Relaxed structures: Mo5B2P

In Mo5B2P, one P atom in 4 was replaced by S, As or Se. All runs used one cell of 32 atoms, in which the atoms and the lattice relaxed.

S substituting for P in Mo5B2P (Fmmm), 1 in 4, relaxed in r2SCAN:
{"group": "C222", "cell": {"a": 8.416, "b": 11.172, "c": 8.414}, "sites": [["B", "4k", 0.25, 0.25, 0.1332], ["B", "4k", 0.25, 0.25, 0.3678], ["B", "8l", 0.1326, 0.2486, 0.7496], ["Mo", "4g", 0, 0.2495, 0], ["Mo", "4h", 0, 0.2415, 0.5], ["Mo", "8l", 0.0819, 0.3887, 0.2509], ["Mo", "8l", 0.0837, 0.1093, 0.2494], ["Mo", "8l", 0.2465, 0.3898, 0.583], ["Mo", "8l", 0.2485, 0.3897, 0.9172], ["P", "2a", 0, 0, 0], ["P", "2b", 0, 0.5, 0], ["P", "2d", 0, 0, 0.5], ["S", "2c", 0, 0.5, 0.5]]}

S substituting for P in Mo5B2P (Fmmm), 1 in 4, relaxed in PBEsol:
{"group": "C222", "cell": {"a": 8.373, "b": 11.111, "c": 8.37}, "sites": [["B", "4k", 0.25, 0.25, 0.1325], ["B", "4k", 0.25, 0.25, 0.3685], ["B", "8l", 0.1319, 0.2485, 0.7496], ["Mo", "4g", 0, 0.2493, 0], ["Mo", "4h", 0, 0.2413, 0.5], ["Mo", "8l", 0.0819, 0.3893, 0.2515], ["Mo", "8l", 0.0841, 0.1088, 0.2495], ["Mo", "8l", 0.2459, 0.3904, 0.5831], ["Mo", "8l", 0.2484, 0.3902, 0.9168], ["P", "2a", 0, 0, 0], ["P", "2b", 0, 0.5, 0], ["P", "2d", 0, 0, 0.5], ["S", "2c", 0, 0.5, 0.5]]}

S substituting for P in Mo5B2P (Fmmm), 1 in 4, relaxed in HSE06:
{"group": "C222", "cell": {"a": 8.351, "b": 11.163, "c": 8.35}, "sites": [["B", "4k", 0.25, 0.25, 0.1339], ["B", "4k", 0.25, 0.25, 0.3674], ["B", "8l", 0.1332, 0.2485, 0.7496], ["Mo", "4g", 0, 0.2493, 0], ["Mo", "4h", 0, 0.2391, 0.5], ["Mo", "8l", 0.0806, 0.3882, 0.2518], ["Mo", "8l", 0.0827, 0.1095, 0.2492], ["Mo", "8l", 0.245, 0.3894, 0.582], ["Mo", "8l", 0.2478, 0.3893, 0.918], ["P", "2a", 0, 0, 0], ["P", "2b", 0, 0.5, 0], ["P", "2d", 0, 0, 0.5], ["S", "2c", 0, 0.5, 0.5]]}

As substituting for P in Mo5B2P (Fmmm), 1 in 4, relaxed in r2SCAN:
{"group": "C222", "cell": {"a": 8.473, "b": 11.132, "c": 8.466}, "sites": [["As", "2c", 0, 0.5, 0.5], ["B", "4k", 0.25, 0.25, 0.1304], ["B", "4k", 0.25, 0.25, 0.3679], ["B", "8l", 0.1314, 0.2508, 0.7505], ["Mo", "4g", 0, 0.2502, 0], ["Mo", "4h", 0, 0.2497, 0.5], ["Mo", "8l", 0.0838, 0.1101, 0.249], ["Mo", "8l", 0.085, 0.3884, 0.2453], ["Mo", "8l", 0.2446, 0.1115, 0.5851], ["Mo", "8l", 0.2484, 0.11, 0.9165], ["P", "2a", 0, 0, 0], ["P", "2b", 0, 0.5, 0], ["P", "2d", 0, 0, 0.5]]}

As substituting for P in Mo5B2P (Fmmm), 1 in 4, relaxed in PBEsol:
{"group": "C222", "cell": {"a": 8.436, "b": 11.055, "c": 8.429}, "sites": [["As", "2c", 0, 0.5, 0.5], ["B", "4k", 0.25, 0.25, 0.1294], ["B", "4k", 0.25, 0.25, 0.369], ["B", "8l", 0.1303, 0.2508, 0.7505], ["Mo", "4g", 0, 0.2501, 0], ["Mo", "4h", 0, 0.2497, 0.5], ["Mo", "8l", 0.0843, 0.1095, 0.249], ["Mo", "8l", 0.0855, 0.3889, 0.2454], ["Mo", "8l", 0.2449, 0.1109, 0.5856], ["Mo", "8l", 0.2486, 0.1095, 0.9161], ["P", "2a", 0, 0, 0], ["P", "2b", 0, 0.5, 0], ["P", "2d", 0, 0, 0.5]]}

As substituting for P in Mo5B2P (Fmmm), 1 in 4, relaxed in HSE06:
{"group": "C222", "cell": {"a": 8.413, "b": 11.11, "c": 8.409}, "sites": [["As", "2c", 0, 0.5, 0.5], ["B", "4k", 0.25, 0.25, 0.1308], ["B", "4k", 0.25, 0.25, 0.3672], ["B", "8l", 0.1321, 0.2508, 0.7505], ["Mo", "4g", 0, 0.2503, 0], ["Mo", "4h", 0, 0.2497, 0.5], ["Mo", "8l", 0.0826, 0.1108, 0.2489], ["Mo", "8l", 0.0838, 0.3879, 0.2452], ["Mo", "8l", 0.2444, 0.1118, 0.5843], ["Mo", "8l", 0.2482, 0.1103, 0.9171], ["P", "2a", 0, 0, 0], ["P", "2b", 0, 0.5, 0], ["P", "2d", 0, 0, 0.5]]}

Se substituting for P in Mo5B2P (Fmmm), 1 in 4, relaxed in r2SCAN:
{"group": "C222", "cell": {"a": 8.464, "b": 11.162, "c": 8.461}, "sites": [["B", "4k", 0.25, 0.25, 0.1308], ["B", "4k", 0.25, 0.25, 0.3676], ["B", "8l", 0.1315, 0.2502, 0.7504], ["Mo", "4g", 0, 0.2502, 0], ["Mo", "4h", 0, 0.2464, 0.5], ["Mo", "8l", 0.0839, 0.1098, 0.2486], ["Mo", "8l", 0.0844, 0.3876, 0.245], ["Mo", "8l", 0.2449, 0.1119, 0.5851], ["Mo", "8l", 0.2488, 0.1102, 0.9168], ["P", "2a", 0, 0, 0], ["P", "2b", 0, 0.5, 0], ["P", "2d", 0, 0, 0.5], ["Se", "2c", 0, 0.5, 0.5]]}

Se substituting for P in Mo5B2P (Fmmm), 1 in 4, relaxed in PBEsol:
{"group": "C222", "cell": {"a": 8.425, "b": 11.089, "c": 8.421}, "sites": [["B", "4k", 0.25, 0.25, 0.13], ["B", "4k", 0.25, 0.25, 0.3686], ["B", "8l", 0.1306, 0.2502, 0.7505], ["Mo", "4g", 0, 0.25, 0], ["Mo", "4h", 0, 0.2467, 0.5], ["Mo", "8l", 0.0843, 0.1093, 0.2488], ["Mo", "8l", 0.0848, 0.3882, 0.2455], ["Mo", "8l", 0.2456, 0.1113, 0.5855], ["Mo", "8l", 0.249, 0.1096, 0.9164], ["P", "2a", 0, 0, 0], ["P", "2b", 0, 0.5, 0], ["P", "2d", 0, 0, 0.5], ["Se", "2c", 0, 0.5, 0.5]]}

Se substituting for P in Mo5B2P (Fmmm), 1 in 4, relaxed in HSE06:
{"group": "C222", "cell": {"a": 8.4, "b": 11.142, "c": 8.4}, "sites": [["B", "4k", 0.25, 0.25, 0.1316], ["B", "4k", 0.25, 0.25, 0.3669], ["B", "8l", 0.1322, 0.2501, 0.7503], ["Mo", "4g", 0, 0.2502, 0], ["Mo", "4h", 0, 0.2457, 0.5], ["Mo", "8l", 0.0827, 0.1103, 0.2485], ["Mo", "8l", 0.0832, 0.3873, 0.2455], ["Mo", "8l", 0.2455, 0.1122, 0.5841], ["Mo", "8l", 0.2489, 0.1105, 0.9174], ["P", "2a", 0, 0, 0], ["P", "2b", 0, 0.5, 0], ["P", "2d", 0, 0, 0.5], ["Se", "2c", 0, 0.5, 0.5]]}
